Relaxed structures from a DFT study of Al(CH3)Cp adsorbed on Al/Sc-terminated Al3Sc(111)

They can include metastable forms and reference structures, such as a clean host or a free molecule. Learned potentials proposed many of the starting structures, and made any amorphous part.

A slab (Al49C6H8Sc16), relaxed in rev-vdW-DF2 with the first 32 atoms held:
79
Lattice="11.5808 0 0 -5.7904 10.0292 0 0 0 25" pbc="T T F"
Sc 0 0 6
Al 2.895 0 6
Sc 5.79 0 6
Al 8.686 0 6
Al -1.448 2.507 6
Al 1.448 2.507 6
Al 4.343 2.507 6
Al 7.238 2.507 6
Sc -2.895 5.015 6
Al 0 5.015 6
Sc 2.895 5.015 6
Al 5.79 5.015 6
Al -4.343 7.522 6
Al -1.448 7.522 6
Al 1.448 7.522 6
Al 4.343 7.522 6
Al 1.448 0.836 8.364
Al 4.343 0.836 8.364
Al 7.238 0.836 8.364
Al 10.133 0.836 8.364
Sc 0 3.343 8.364
Al 2.895 3.343 8.364
Sc 5.79 3.343 8.364
Al 8.686 3.343 8.364
Al -1.448 5.85 8.364
Al 1.448 5.85 8.364
Al 4.343 5.85 8.364
Al 7.238 5.85 8.364
Sc -2.895 8.358 8.364
Al 0 8.358 8.364
Sc 2.895 8.358 8.364
Al 5.79 8.358 8.364
Sc 2.89 1.677 10.726
Sc 8.669 1.664 10.686
Sc -0.001 6.696 10.708
Sc 5.784 6.69 10.706
Al 0.001 1.708 10.791
Al 5.784 1.709 10.768
Al -1.449 4.194 10.754
Al 1.422 4.174 10.754
Al 4.372 4.165 10.763
Al 7.221 4.177 10.787
Al -2.901 6.718 10.806
Al 2.897 6.731 10.767
Al -4.338 9.19 10.785
Al -1.484 9.181 10.774
Al 1.473 9.179 10.764
Al 4.327 9.185 10.784
Al 10.052 2.499 13.019
Al 0.038 4.967 13.133
Sc 2.91 5.025 13.05
Sc 0.006 10.027 13.057
Sc 0.009 0.022 13.178
Al 4.379 2.534 13.242
Al 7.201 2.499 13.188
Sc -2.864 5.004 13.22
Al 5.791 5.001 13.235
Al -4.313 7.529 13.213
Al 4.329 7.524 13.236
Al -1.445 7.552 13.229
Al -2.869 9.988 13.207
Al 2.877 9.993 13.225
Al 1.527 2.531 13.279
Al 1.469 7.537 13.25
Al -0.364 1.955 15.242
H 6.122 9.321 15.442
H -3.099 5.662 15.617
C -2.571 4.746 15.918
H -0.467 5.442 16.032
C 0.051 0.173 16.061
C -1.202 4.649 16.157
H 7.317 3.309 16.271
C 8.383 3.523 16.33
H 0.924 0.326 16.717
C -0.922 3.335 16.7
H 4.992 9.865 16.677
C 9.355 2.678 16.838
H 9.184 1.697 17.279
H -0.109 3.185 17.422

A slab (Al49C6H8Sc16), relaxed in rev-vdW-DF2 with the first 32 atoms held:
79
Lattice="11.5808 0 0 -5.7904 10.0292 0 0 0 25" pbc="T T F"
Sc 0 0 6
Al 2.895 0 6
Sc 5.79 0 6
Al 8.686 0 6
Al -1.448 2.507 6
Al 1.448 2.507 6
Al 4.343 2.507 6
Al 7.238 2.507 6
Sc -2.895 5.015 6
Al 0 5.015 6
Sc 2.895 5.015 6
Al 5.79 5.015 6
Al -4.343 7.522 6
Al -1.448 7.522 6
Al 1.448 7.522 6
Al 4.343 7.522 6
Al 1.448 0.836 8.364
Al 4.343 0.836 8.364
Al 7.238 0.836 8.364
Al 10.133 0.836 8.364
Sc 0 3.343 8.364
Al 2.895 3.343 8.364
Sc 5.79 3.343 8.364
Al 8.686 3.343 8.364
Al -1.448 5.85 8.364
Al 1.448 5.85 8.364
Al 4.343 5.85 8.364
Al 7.238 5.85 8.364
Sc -2.895 8.358 8.364
Al 0 8.358 8.364
Sc 2.895 8.358 8.364
Al 5.79 8.358 8.364
Sc 2.892 1.67 10.708
Sc 8.673 1.67 10.708
Al 1.436 4.203 10.744
Sc -0.007 6.698 10.705
Sc 5.789 6.684 10.703
Al -0.019 1.685 10.777
Al 5.788 1.695 10.757
Al -1.428 4.163 10.761
Al 4.349 4.177 10.779
Al 7.197 4.157 10.769
Al -2.901 6.721 10.768
Al 2.894 6.707 10.806
Al -4.322 9.182 10.804
Al -1.474 9.176 10.763
Al 1.478 9.177 10.77
Al 4.329 9.187 10.793
Al 1.353 2.578 13.013
Al 4.376 2.48 13.135
Sc 8.675 5.012 13.052
Sc 0.003 10.02 13.059
Sc 0.009 0.003 13.185
Al 10.101 2.53 13.245
Al -0.047 5 13.185
Sc 2.883 4.976 13.212
Al 5.79 4.989 13.224
Al -4.329 7.509 13.218
Al -1.462 7.519 13.243
Al 1.46 7.535 13.232
Al 4.322 7.508 13.218
Al 2.877 9.997 13.225
Al 7.214 2.51 13.262
Al -2.864 9.985 13.271
Al 1.467 1.292 15.262
H 5.293 9.401 15.462
H 3.331 5.5 15.601
C 2.801 4.588 15.912
H 4.454 3.107 16.009
C 0.118 0.06 16.082
C 3.401 3.351 16.145
C 1.437 4.524 16.342
H 0.72 5.342 16.289
H 10.977 0.633 16.685
C 2.409 2.459 16.708
H -5.112 9.414 16.751
C 1.192 3.261 16.858
H 0.263 2.923 17.314
H 2.691 1.675 17.422

A slab (Al49C6H8Sc16), relaxed in rev-vdW-DF2 with the first 32 atoms held:
79
Lattice="11.5808 0 0 -5.7904 10.0292 0 0 0 25" pbc="T T F"
Sc 0 0 6
Al 2.895 0 6
Sc 5.79 0 6
Al 8.686 0 6
Al -1.448 2.507 6
Al 1.448 2.507 6
Al 4.343 2.507 6
Al 7.238 2.507 6
Sc -2.895 5.015 6
Al 0 5.015 6
Sc 2.895 5.015 6
Al 5.79 5.015 6
Al -4.343 7.522 6
Al -1.448 7.522 6
Al 1.448 7.522 6
Al 4.343 7.522 6
Al 1.448 0.836 8.364
Al 4.343 0.836 8.364
Al 7.238 0.836 8.364
Al 10.133 0.836 8.364
Sc 0 3.343 8.364
Al 2.895 3.343 8.364
Sc 5.79 3.343 8.364
Al 8.686 3.343 8.364
Al -1.448 5.85 8.364
Al 1.448 5.85 8.364
Al 4.343 5.85 8.364
Al 7.238 5.85 8.364
Sc -2.895 8.358 8.364
Al 0 8.358 8.364
Sc 2.895 8.358 8.364
Al 5.79 8.358 8.364
Sc 2.888 1.672 10.701
Sc 8.683 1.685 10.71
Sc -0.004 6.69 10.71
Al 2.917 6.681 10.743
Sc 5.796 6.689 10.703
Al -0.004 1.718 10.77
Al 5.783 1.687 10.795
Al -1.437 4.172 10.752
Al 1.437 4.17 10.779
Al 4.349 4.173 10.801
Al 7.196 4.16 10.777
Al -2.903 6.721 10.763
Al -4.322 9.184 10.762
Al -1.478 9.18 10.807
Al 1.461 9.206 10.775
Al 4.306 9.181 10.77
Al 1.552 7.577 13.011
Sc -0.003 0.01 13.051
Al -0.056 4.997 13.131
Sc 8.669 5.017 13.057
Al 1.425 2.507 13.234
Al 4.341 2.547 13.207
Al 7.221 2.532 13.241
Sc 2.86 5.047 13.215
Al 5.777 5.003 13.234
Al -4.337 7.546 13.23
Al 4.36 7.559 13.201
Al -2.934 10.024 13.21
Sc -0.005 10.022 13.186
Al 8.707 0.021 13.256
Al -1.436 2.535 13.258
Al -1.504 7.509 13.272
Al 0.392 8.121 15.262
H 5.46 0.746 15.456
H 3.086 4.414 15.607
C 2.552 5.323 15.921
H 0.447 4.62 15.989
C 1.178 5.412 16.139
C -0.029 9.902 16.076
H 4.234 6.754 16.329
C 3.168 6.535 16.372
H 6.609 0.226 16.684
C 0.888 6.71 16.712
H -0.895 9.738 16.741
C 2.186 7.368 16.884
H 0.054 6.851 17.41
H 2.347 8.337 17.354

A slab (Al49C6H8Sc16), relaxed in rev-vdW-DF2 with the first 32 atoms held:
79
Lattice="11.5808 0 0 -5.7904 10.0292 0 0 0 25" pbc="T T F"
Sc 0 0 6
Al 2.895 0 6
Sc 5.79 0 6
Al 8.686 0 6
Al -1.448 2.507 6
Al 1.448 2.507 6
Al 4.343 2.507 6
Al 7.238 2.507 6
Sc -2.895 5.015 6
Al 0 5.015 6
Sc 2.895 5.015 6
Al 5.79 5.015 6
Al -4.343 7.522 6
Al -1.448 7.522 6
Al 1.448 7.522 6
Al 4.343 7.522 6
Al 1.448 0.836 8.364
Al 4.343 0.836 8.364
Al 7.238 0.836 8.364
Al 10.133 0.836 8.364
Sc 0 3.343 8.364
Al 2.895 3.343 8.364
Sc 5.79 3.343 8.364
Al 8.686 3.343 8.364
Al -1.448 5.85 8.364
Al 1.448 5.85 8.364
Al 4.343 5.85 8.364
Al 7.238 5.85 8.364
Sc -2.895 8.358 8.364
Al 0 8.358 8.364
Sc 2.895 8.358 8.364
Al 5.79 8.358 8.364
Sc 2.878 1.667 10.686
Sc 8.691 1.674 10.705
Sc -0.005 6.686 10.705
Sc 5.788 6.687 10.728
Al -0.003 1.713 10.77
Al 5.802 1.672 10.753
Al -1.414 4.167 10.764
Al 1.428 4.175 10.788
Al 4.37 4.171 10.793
Al 7.217 4.165 10.756
Al -2.896 6.727 10.768
Al 2.89 6.703 10.793
Al -4.322 9.177 10.763
Al -1.458 9.184 10.785
Al 1.461 9.182 10.797
Al 4.308 9.175 10.775
Al 4.292 2.452 13.019
Sc -0.003 0.01 13.057
Al 7.231 2.567 13.146
Sc -2.881 5.027 13.05
Sc 5.793 0.036 13.216
Al -1.433 2.534 13.246
Al 1.41 2.511 13.236
Al -0.012 4.997 13.227
Sc 2.917 5.015 13.184
Al -1.45 7.531 13.248
Al 1.458 7.556 13.211
Al 4.326 7.568 13.221
Al -2.928 10 13.178
Al 2.909 10.015 13.213
Al 5.841 5.073 13.281
Al -4.313 7.547 13.251
Al 4.403 3.726 15.243
H 2.428 5.65 15.439
H 0.475 9.548 15.623
C 5.725 0.427 15.924
H 7.366 1.914 16.072
C 3.055 4.968 16.055
C 6.312 1.664 16.183
H -2.157 9.693 16.235
C 4.345 0.485 16.309
C 5.3 2.552 16.713
H 2.341 4.393 16.667
H 3.617 5.65 16.717
C 4.08 1.745 16.819
H 3.135 2.079 17.246
H 5.554 3.331 17.443

A slab (Al49C6H8Sc16), relaxed in rev-vdW-DF2 with the first 32 atoms held:
79
Lattice="11.5808 0 0 -5.7904 10.0292 0 0 0 25" pbc="T T F"
Sc 0 0 6
Al 2.895 0 6
Sc 5.79 0 6
Al 8.686 0 6
Al -1.448 2.507 6
Al 1.448 2.507 6
Al 4.343 2.507 6
Al 7.238 2.507 6
Sc -2.895 5.015 6
Al 0 5.015 6
Sc 2.895 5.015 6
Al 5.79 5.015 6
Al -4.343 7.522 6
Al -1.448 7.522 6
Al 1.448 7.522 6
Al 4.343 7.522 6
Al 1.448 0.836 8.364
Al 4.343 0.836 8.364
Al 7.238 0.836 8.364
Al 10.133 0.836 8.364
Sc 0 3.343 8.364
Al 2.895 3.343 8.364
Sc 5.79 3.343 8.364
Al 8.686 3.343 8.364
Al -1.448 5.85 8.364
Al 1.448 5.85 8.364
Al 4.343 5.85 8.364
Al 7.238 5.85 8.364
Sc -2.895 8.358 8.364
Al 0 8.358 8.364
Sc 2.895 8.358 8.364
Al 5.79 8.358 8.364
Sc 2.893 1.678 10.72
Al 5.798 1.699 10.749
Sc 8.681 1.672 10.718
Sc -0.006 6.692 10.712
Sc 5.791 6.694 10.712
Al -0.013 1.701 10.75
Al -1.426 4.168 10.769
Al 1.42 4.169 10.804
Al 4.361 4.172 10.799
Al 7.203 4.166 10.777
Al -2.897 6.726 10.77
Al 2.892 6.692 10.782
Al -4.321 9.187 10.758
Al -1.478 9.183 10.76
Al 1.472 9.178 10.761
Al 4.308 9.176 10.767
Sc -0.002 0.007 13.044
Sc 5.788 0.009 13.044
Sc -2.898 5.022 13.059
Al -1.439 2.528 13.237
Al 1.391 2.511 13.212
Al 4.4 2.524 13.201
Al -0.033 5.012 13.233
Sc 2.895 5.012 13.178
Al 5.809 5.013 13.238
Al 1.456 7.572 13.192
Al 4.34 7.563 13.205
Al -2.903 10.015 13.19
Al 2.888 10.011 13.249
Al 7.234 2.519 13.251
Al -4.326 7.549 13.256
Al -1.464 7.54 13.264
H 2.921 6.005 15.264
Al 2.885 3.241 15.431
C 2.906 5.16 15.986
H 4.106 0.947 16.186
H 1.407 1.142 16.367
H 2.011 5.332 16.602
H 3.799 5.312 16.611
C 3.571 1.702 16.76
C 2.116 1.802 16.864
C 4.115 2.531 17.779
C 1.841 2.681 17.944
H 5.177 2.702 17.942
H 0.846 2.994 18.256
C 3.058 3.114 18.498
H 3.164 3.84 19.302
